Relaxed structures from a DFT study of these cases:
- Mo(CO)6 adsorbed on a full inhibitor layer of pivalic acid (bound by tBuCOOH → C5H9O* + O* + ½ H2; 2.6 per nm²) on bare Mo(110)
- the reaction Mo(CO)6 → Mo(CO)5* + CO* at a full inhibitor layer of pivalic acid (bound by tBuCOOH → C5H9O* + O* + ½ H2; 2.6 per nm²) on bare Mo(110)
- the reaction [O]* + Mo(CO)6 → [O]Mo(CO)5* + CO at a full inhibitor layer of pivalic acid (bound by tBuCOOH → C5H9O* + O* + ½ H2; 2.6 per nm²) on bare Mo(110)
- Mo(CO)6 adsorbed on a full inhibitor layer of pivalic acid (bound by tBuCOOH → C5H9O* + O* + ½ H2; 2.6 per nm²), less one molecule per cell, on bare Mo(110)
- the reaction Mo(CO)6 → Mo(CO)5* + CO* at a full inhibitor layer of pivalic acid (bound by tBuCOOH → C5H9O* + O* + ½ H2; 2.6 per nm²), less one molecule per cell, on bare Mo(110)

They can include metastable forms and reference structures, such as a clean host or a free molecule. Learned potentials proposed many of the starting structures, and made any amorphous part.

A slab (C21H27Mo89O12), relaxed in r2SCAN+rVV10 with the first 44 atoms held:
149
Lattice="12.9631 0 0 -6.1003 11.8623 0 0 0 27.5" pbc="T T F"
Mo 6.482 0 6
Mo 9.15 0.539 6
Mo 11.819 1.078 6
Mo 1.525 1.618 6
Mo 4.194 2.157 6
Mo 6.863 2.696 6
Mo 9.532 3.235 6
Mo -0.762 3.774 6
Mo 1.906 4.314 6
Mo 4.575 4.853 6
Mo 7.244 5.392 6
Mo -3.05 5.931 6
Mo -0.381 6.47 6
Mo 2.288 7.01 6
Mo 4.957 7.549 6
Mo 7.625 8.088 6
Mo -2.669 8.627 6
Mo 0 9.166 6
Mo 2.669 9.706 6
Mo 5.338 10.245 6
Mo -4.957 10.784 6
Mo -2.288 11.323 6
Mo 0 0 8.223
Mo 2.669 0.539 8.223
Mo 5.338 1.078 8.223
Mo 8.007 1.618 8.223
Mo 10.676 2.157 8.223
Mo 0.381 2.696 8.223
Mo 3.05 3.235 8.223
Mo 5.719 3.774 8.223
Mo 8.388 4.314 8.223
Mo -1.906 4.853 8.223
Mo 0.763 5.392 8.223
Mo 3.431 5.931 8.223
Mo 6.1 6.47 8.223
Mo 8.769 7.01 8.223
Mo -1.525 7.549 8.223
Mo 1.144 8.088 8.223
Mo 3.813 8.627 8.223
Mo 6.482 9.166 8.223
Mo -3.813 9.706 8.223
Mo -1.144 10.245 8.223
Mo 1.525 10.784 8.223
Mo 4.194 11.323 8.223
Mo -0.782 3.77 10.426
Mo 4.592 4.87 10.438
Mo 7.246 5.386 10.437
Mo -0.362 6.463 10.435
Mo 0.008 9.166 10.435
Mo 5.354 10.253 10.432
Mo 6.491 0.018 10.484
Mo 9.172 0.55 10.472
Mo 11.828 1.085 10.486
Mo 1.534 1.622 10.472
Mo 4.201 2.16 10.479
Mo 6.874 2.716 10.47
Mo 9.529 3.236 10.465
Mo 1.915 4.319 10.467
Mo -3.052 5.94 10.453
Mo 2.304 7.027 10.483
Mo 4.962 7.552 10.493
Mo 7.638 8.099 10.48
Mo -2.659 8.638 10.465
Mo 2.657 9.725 10.472
Mo -4.951 10.81 10.463
Mo -2.278 11.304 10.454
Mo -1.867 4.848 12.545
Mo 5.291 1.028 12.604
Mo 3.083 3.28 12.634
Mo 5.764 3.76 12.64
Mo 8.446 4.437 12.641
Mo 0.707 5.374 12.585
Mo 8.764 7.005 12.581
Mo -1.467 7.556 12.601
Mo 3.914 8.737 12.641
Mo 6.479 9.256 12.645
Mo 1.492 10.706 12.603
Mo 6.83 11.85 12.594
Mo 2.713 0.55 12.671
Mo 8.044 1.658 12.691
Mo 10.719 2.272 12.658
Mo 0.422 2.758 12.652
Mo 3.432 5.878 12.668
Mo 6.129 6.494 12.652
Mo 1.181 8.089 12.658
Mo -3.773 9.734 12.673
Mo -1.137 10.242 12.666
Mo 4.175 11.372 12.652
O 8.693 0.064 13.825
O 6.419 2.218 13.827
O 1.84 6.522 13.807
O 4.547 7.104 14.047
O 1.065 1.153 14.065
O -3.161 8.131 14.058
C 2.02 2.191 14.205
C 5.486 8.142 14.223
C -2.05 8.993 14.225
O 10.547 2.012 14.92
O 8.273 4.351 14.908
H 4.248 3.286 15.433
H 2.98 4.539 15.371
H 7.458 9.611 15.382
H 0.372 9.763 15.38
H -0.272 7.352 15.594
H 5.973 10.551 15.588
H -0.832 11.048 15.567
C 2.227 2.516 15.686
C 5.676 8.402 15.717
C -1.656 9.039 15.702
H 0.549 3.904 15.78
C 3.286 3.604 15.851
H 7.388 7.072 15.881
H 3.76 9.415 15.893
C 6.511 9.662 15.93
C -0.539 10.054 15.914
H 3.614 0.867 15.965
C 10.09 2.153 15.975
C 8.455 3.953 15.979
H -1.943 6.891 15.966
C -1.173 7.648 16.139
H 0.131 2.229 16.192
H 5.828 6.272 16.153
H -3.305 10.37 16.178
H 1.925 0.47 16.343
C 0.899 3 16.287
C 6.396 7.19 16.328
H 3.693 7.691 16.292
C 2.688 1.247 16.408
C 4.301 8.592 16.374
H -3.646 8.663 16.495
C -2.877 9.434 16.54
H 3.436 3.814 16.914
O 6.516 0.978 17.002
H 6.745 9.784 16.992
H -0.297 10.127 16.978
C 7.439 1.618 17.189
H -0.939 7.659 17.207
H 1.032 3.227 17.348
H 6.512 7.323 17.407
H 4.427 8.837 17.432
H 2.876 1.46 17.464
Mo 9.047 2.85 17.568
H -2.584 9.57 17.584
C 10.595 4.121 18.047
O -1.515 4.822 18.335
C 9.792 1.447 18.888
C 7.874 3.851 18.939
O 10.22 0.642 19.575
O 7.215 4.441 19.66

A slab (C21H27Mo89O12), relaxed in r2SCAN+rVV10 with the first 44 atoms held:
149
Lattice="12.9631 0 0 -6.1003 11.8623 0 0 0 27.5" pbc="T T F"
Mo 6.482 0 6
Mo 9.15 0.539 6
Mo 11.819 1.078 6
Mo 1.525 1.618 6
Mo 4.194 2.157 6
Mo 6.863 2.696 6
Mo 9.532 3.235 6
Mo -0.762 3.774 6
Mo 1.906 4.314 6
Mo 4.575 4.853 6
Mo 7.244 5.392 6
Mo -3.05 5.931 6
Mo -0.381 6.47 6
Mo 2.288 7.01 6
Mo 4.957 7.549 6
Mo 7.625 8.088 6
Mo -2.669 8.627 6
Mo 0 9.166 6
Mo 2.669 9.706 6
Mo 5.338 10.245 6
Mo -4.957 10.784 6
Mo -2.288 11.323 6
Mo 0 0 8.223
Mo 2.669 0.539 8.223
Mo 5.338 1.078 8.223
Mo 8.007 1.618 8.223
Mo 10.676 2.157 8.223
Mo 0.381 2.696 8.223
Mo 3.05 3.235 8.223
Mo 5.719 3.774 8.223
Mo 8.388 4.314 8.223
Mo -1.906 4.853 8.223
Mo 0.763 5.392 8.223
Mo 3.431 5.931 8.223
Mo 6.1 6.47 8.223
Mo 8.769 7.01 8.223
Mo -1.525 7.549 8.223
Mo 1.144 8.088 8.223
Mo 3.813 8.627 8.223
Mo 6.482 9.166 8.223
Mo -3.813 9.706 8.223
Mo -1.144 10.245 8.223
Mo 1.525 10.784 8.223
Mo 4.194 11.323 8.223
Mo -0.78 3.774 10.421
Mo 4.6 4.868 10.447
Mo 7.247 5.386 10.441
Mo -0.362 6.464 10.441
Mo 0.008 9.165 10.435
Mo 5.354 10.253 10.431
Mo 6.492 0.015 10.486
Mo 9.172 0.552 10.473
Mo 11.83 1.085 10.484
Mo 1.532 1.623 10.471
Mo 4.2 2.161 10.483
Mo 6.865 2.706 10.464
Mo 9.528 3.236 10.455
Mo 1.917 4.322 10.467
Mo -3.045 5.95 10.453
Mo 2.308 7.024 10.482
Mo 4.955 7.557 10.492
Mo 7.636 8.098 10.488
Mo -2.661 8.638 10.472
Mo 2.657 9.725 10.471
Mo -4.952 10.81 10.46
Mo -2.281 11.305 10.451
Mo 5.284 1.023 12.596
Mo 10.716 2.289 12.64
Mo 0.422 2.761 12.645
Mo 3.084 3.274 12.636
Mo 8.438 4.42 12.55
Mo -1.881 4.863 12.561
Mo 0.702 5.373 12.585
Mo 8.772 6.994 12.614
Mo -1.471 7.563 12.609
Mo 3.919 8.727 12.637
Mo 6.48 9.259 12.643
Mo 1.501 10.703 12.6
Mo 6.829 11.851 12.592
Mo 2.709 0.55 12.672
Mo 8.037 1.666 12.713
Mo 5.785 3.761 12.669
Mo 3.437 5.873 12.672
Mo 6.152 6.474 12.677
Mo 1.184 8.09 12.656
Mo -3.774 9.729 12.67
Mo -1.132 10.241 12.666
Mo 4.174 11.375 12.65
O 8.697 0.065 13.828
O 6.402 2.196 13.833
O 1.84 6.517 13.803
O 4.549 7.102 14.044
O 1.054 1.153 14.065
O -3.148 8.143 14.073
C 2.001 2.198 14.207
C 5.486 8.143 14.221
C -2.066 9.034 14.231
O 10.549 2.067 14.845
H 2.992 4.541 15.352
H 7.412 9.669 15.379
H 0.313 9.95 15.397
H 4.225 3.258 15.468
H -0.954 11.181 15.547
H -0.213 7.52 15.631
H 5.907 10.583 15.567
C 2.177 2.547 15.687
H 0.542 3.991 15.725
C 5.65 8.428 15.713
C -1.684 9.132 15.708
H 3.71 9.406 15.828
C 3.263 3.607 15.857
H 7.374 7.118 15.934
C 6.46 9.706 15.92
C -0.619 10.205 15.913
H 3.5 0.86 16.036
C 10.223 2.044 15.955
H -1.86 6.976 15.999
H 0.06 2.331 16.128
C 0.849 3.077 16.244
H 5.821 6.309 16.193
C -1.132 7.773 16.168
H -3.399 10.388 16.151
H 3.67 7.695 16.278
C 4.261 8.61 16.341
H 1.794 0.526 16.386
C 2.579 1.28 16.449
C 6.373 7.237 16.359
H -3.661 8.671 16.49
C -2.93 9.479 16.53
O 6.934 3.561 16.854
H 3.397 3.836 16.918
H 6.685 9.842 16.982
H -0.391 10.3 16.977
C 7.876 3.031 17.216
H -0.906 7.808 17.237
H 0.954 3.302 17.309
H 6.466 7.394 17.437
H 4.363 8.89 17.392
H 2.749 1.513 17.503
O 2.141 11.078 17.485
C 8.712 0.246 17.615
H -2.654 9.644 17.574
Mo 9.598 2.088 17.866
C 10.531 3.907 18.099
O -1.9 4.909 18.216
C 11.322 1.144 18.46
O 12.29 0.62 18.763
C 8.908 2.176 19.813
O 8.519 2.228 20.885

A slab (C15H27Mo88O6), relaxed in r2SCAN+rVV10 with the first 44 atoms held:
136
Lattice="12.9631 0 0 -6.1003 11.8623 0 0 0 25" pbc="T T F"
Mo 6.482 0 6
Mo 9.15 0.539 6
Mo 11.819 1.078 6
Mo 1.525 1.618 6
Mo 4.194 2.157 6
Mo 6.863 2.696 6
Mo 9.532 3.235 6
Mo -0.762 3.774 6
Mo 1.906 4.314 6
Mo 4.575 4.853 6
Mo 7.244 5.392 6
Mo -3.05 5.931 6
Mo -0.381 6.47 6
Mo 2.288 7.01 6
Mo 4.957 7.549 6
Mo 7.625 8.088 6
Mo -2.669 8.627 6
Mo 0 9.166 6
Mo 2.669 9.706 6
Mo 5.338 10.245 6
Mo -4.957 10.784 6
Mo -2.288 11.323 6
Mo 0 0 8.223
Mo 2.669 0.539 8.223
Mo 5.338 1.078 8.223
Mo 8.007 1.618 8.223
Mo 10.676 2.157 8.223
Mo 0.381 2.696 8.223
Mo 3.05 3.235 8.223
Mo 5.719 3.774 8.223
Mo 8.388 4.314 8.223
Mo -1.906 4.853 8.223
Mo 0.763 5.392 8.223
Mo 3.431 5.931 8.223
Mo 6.1 6.47 8.223
Mo 8.769 7.01 8.223
Mo -1.525 7.549 8.223
Mo 1.144 8.088 8.223
Mo 3.813 8.627 8.223
Mo 6.482 9.166 8.223
Mo -3.813 9.706 8.223
Mo -1.144 10.245 8.223
Mo 1.525 10.784 8.223
Mo 4.194 11.323 8.223
Mo -0.776 3.779 10.42
Mo 4.601 4.87 10.445
Mo 7.244 5.391 10.44
Mo -0.364 6.46 10.443
Mo 0.007 9.164 10.433
Mo 5.353 10.258 10.434
Mo -2.281 11.304 10.447
Mo 6.489 0.015 10.485
Mo 9.165 0.545 10.469
Mo 11.832 1.083 10.48
Mo 1.533 1.622 10.472
Mo 4.2 2.161 10.481
Mo 6.869 2.708 10.466
Mo 9.528 3.234 10.459
Mo 1.917 4.32 10.469
Mo -3.047 5.949 10.456
Mo 2.308 7.024 10.482
Mo 4.955 7.56 10.492
Mo 7.636 8.1 10.487
Mo -2.66 8.636 10.471
Mo 2.658 9.725 10.471
Mo -4.946 10.809 10.459
Mo 12.921 0.001 12.598
Mo 5.286 1.027 12.59
Mo 10.696 2.282 12.571
Mo 3.08 3.276 12.631
Mo 8.453 4.419 12.562
Mo -1.878 4.854 12.582
Mo 0.702 5.373 12.584
Mo 8.772 6.992 12.615
Mo -1.471 7.556 12.608
Mo 3.919 8.731 12.636
Mo 6.48 9.264 12.642
Mo 1.502 10.703 12.595
Mo 2.708 0.546 12.667
Mo 8.049 1.667 12.732
Mo 0.404 2.763 12.656
Mo 5.786 3.763 12.665
Mo 3.436 5.876 12.669
Mo 6.152 6.475 12.672
Mo 1.184 8.089 12.653
Mo -3.771 9.729 12.668
Mo -1.132 10.243 12.661
Mo 4.178 11.396 12.664
O 8.695 0.064 13.827
O 6.401 2.206 13.826
O 1.84 6.518 13.801
O 4.547 7.111 14.036
O 1.08 1.143 14.058
O -3.14 8.151 14.074
C 2.007 2.203 14.201
C 5.492 8.143 14.217
C -2.045 9.029 14.228
H 2.997 4.544 15.341
H 7.458 9.611 15.37
H 0.35 9.924 15.352
H 4.233 3.264 15.465
H -0.899 11.168 15.538
H -0.193 7.496 15.613
H 5.979 10.568 15.563
C 2.184 2.55 15.681
H 0.565 4.005 15.724
C 5.666 8.42 15.708
C -1.647 9.123 15.702
C 3.269 3.613 15.849
H 3.753 9.448 15.845
H 7.365 7.076 15.922
C 6.508 9.676 15.912
C -0.567 10.186 15.892
H 3.513 0.867 16.023
H -1.842 6.969 15.998
H 0.054 2.352 16.103
C 0.855 3.082 16.234
H 5.797 6.295 16.181
C -1.105 7.76 16.158
H -3.347 10.396 16.158
C 6.367 7.213 16.347
H 3.672 7.728 16.267
C 4.284 8.629 16.342
H 1.808 0.528 16.379
C 2.592 1.284 16.439
H -3.617 8.681 16.509
C -2.88 9.484 16.536
H 3.396 3.846 16.91
H 6.739 9.806 16.973
H -0.315 10.277 16.951
H -0.866 7.796 17.225
H 0.956 3.294 17.302
H 6.466 7.364 17.425
H 4.397 8.889 17.397
H 2.767 1.518 17.492
H -2.59 9.654 17.576

A slab (C21H27Mo89O12), relaxed in r2SCAN+rVV10 with the first 44 atoms held:
149
Lattice="12.9631 0 0 -6.1003 11.8623 0 0 0 27.5" pbc="T T F"
Mo 6.482 0 6
Mo 9.15 0.539 6
Mo 11.819 1.078 6
Mo 1.525 1.618 6
Mo 4.194 2.157 6
Mo 6.863 2.696 6
Mo 9.532 3.235 6
Mo -0.762 3.774 6
Mo 1.906 4.314 6
Mo 4.575 4.853 6
Mo 7.244 5.392 6
Mo -3.05 5.931 6
Mo -0.381 6.47 6
Mo 2.288 7.01 6
Mo 4.957 7.549 6
Mo 7.625 8.088 6
Mo -2.669 8.627 6
Mo 0 9.166 6
Mo 2.669 9.706 6
Mo 5.338 10.245 6
Mo -4.957 10.784 6
Mo -2.288 11.323 6
Mo 0 0 8.223
Mo 2.669 0.539 8.223
Mo 5.338 1.078 8.223
Mo 8.007 1.618 8.223
Mo 10.676 2.157 8.223
Mo 0.381 2.696 8.223
Mo 3.05 3.235 8.223
Mo 5.719 3.774 8.223
Mo 8.388 4.314 8.223
Mo -1.906 4.853 8.223
Mo 0.763 5.392 8.223
Mo 3.431 5.931 8.223
Mo 6.1 6.47 8.223
Mo 8.769 7.01 8.223
Mo -1.525 7.549 8.223
Mo 1.144 8.088 8.223
Mo 3.813 8.627 8.223
Mo 6.482 9.166 8.223
Mo -3.813 9.706 8.223
Mo -1.144 10.245 8.223
Mo 1.525 10.784 8.223
Mo 4.194 11.323 8.223
Mo 1.548 1.606 10.445
Mo 9.541 3.249 10.415
Mo -0.762 3.776 10.423
Mo 4.587 4.876 10.447
Mo 7.224 5.398 10.435
Mo 9.869 5.959 10.413
Mo -0.371 6.456 10.444
Mo 0.008 9.153 10.406
Mo -2.281 11.287 10.422
Mo 6.492 0.014 10.477
Mo 9.175 0.567 10.492
Mo 11.845 1.065 10.489
Mo 4.218 2.169 10.474
Mo 6.891 2.728 10.492
Mo 1.911 4.31 10.499
Mo 2.291 7.004 10.503
Mo 4.952 7.568 10.488
Mo 7.621 8.109 10.486
Mo -2.667 8.638 10.455
Mo 2.667 9.733 10.482
Mo 5.341 10.26 10.461
Mo -4.957 10.798 10.468
Mo 2.713 0.517 12.611
Mo 5.289 0.995 12.562
Mo 10.726 2.251 12.596
Mo 3.088 3.247 12.618
Mo -1.911 4.931 12.573
Mo 8.777 7.049 12.602
Mo -1.491 7.58 12.564
Mo 3.908 8.727 12.637
Mo 1.471 10.681 12.565
Mo -6.098 11.86 12.573
Mo 0.414 2.792 12.734
Mo 5.718 3.727 12.692
Mo 8.401 4.447 12.661
Mo 0.758 5.349 12.682
Mo 3.443 5.906 12.679
Mo 6.136 6.516 12.651
Mo 1.163 8.07 12.655
Mo 6.481 9.244 12.676
Mo -3.764 9.705 12.654
Mo -1.143 10.223 12.664
Mo 8.067 1.677 12.775
Mo 4.166 11.379 12.795
O 6.341 2.109 13.806
O 1.878 6.568 13.837
O 2.415 11.853 13.836
O 1.108 1.11 14.08
C -1.055 3.995 14.148
C 7.109 4.826 14.148
O 4.526 7.111 14.087
O -3.089 8.138 14.122
C 2.163 2.03 14.182
C 5.452 8.139 14.25
C -2.022 9.03 14.248
C 10.644 1.303 14.517
O 0.201 4.03 14.498
O 10.879 0.192 14.944
Mo 9.965 3.295 14.967
H 3.842 3.982 15.09
O 6.377 4.761 15.098
H 0.46 9.887 15.282
H 6.456 10.482 15.277
H 4.638 1.626 15.46
H -0.033 7.536 15.525
H -0.763 11.158 15.455
C 2.563 2.299 15.644
H 7.621 9.17 15.58
H 3.879 9.944 15.566
H 2.23 4.463 15.678
C 5.559 8.538 15.721
C -1.535 9.115 15.694
H 3.465 0.328 15.763
C 3.039 3.745 15.805
C 9.335 5.028 15.798
C -0.446 10.181 15.826
C 8.441 2.337 15.899
C 6.655 9.588 15.874
C 3.725 1.361 15.998
H -1.65 6.947 15.952
C -0.937 7.758 16.1
H 3.429 8.307 16.089
C 4.191 9.086 16.164
H 0.526 2.598 16.328
H 6.871 6.91 16.322
H -3.277 10.307 16.267
O 9.033 5.97 16.385
O 7.648 1.779 16.513
H 5.151 6.548 16.506
H 1.129 0.957 16.588
C 1.401 2.014 16.595
C 5.905 7.33 16.593
C -2.723 9.432 16.613
C 10.947 3.109 16.689
H -3.41 8.586 16.656
H 3.48 3.878 16.797
H 6.731 9.908 16.917
H -0.165 10.302 16.875
H 3.933 1.424 17.07
H -0.666 7.785 17.159
H 4.251 9.409 17.206
H 1.694 2.287 17.611
H 5.954 7.652 17.636
H -2.363 9.634 17.624
O -1.504 3.004 17.711
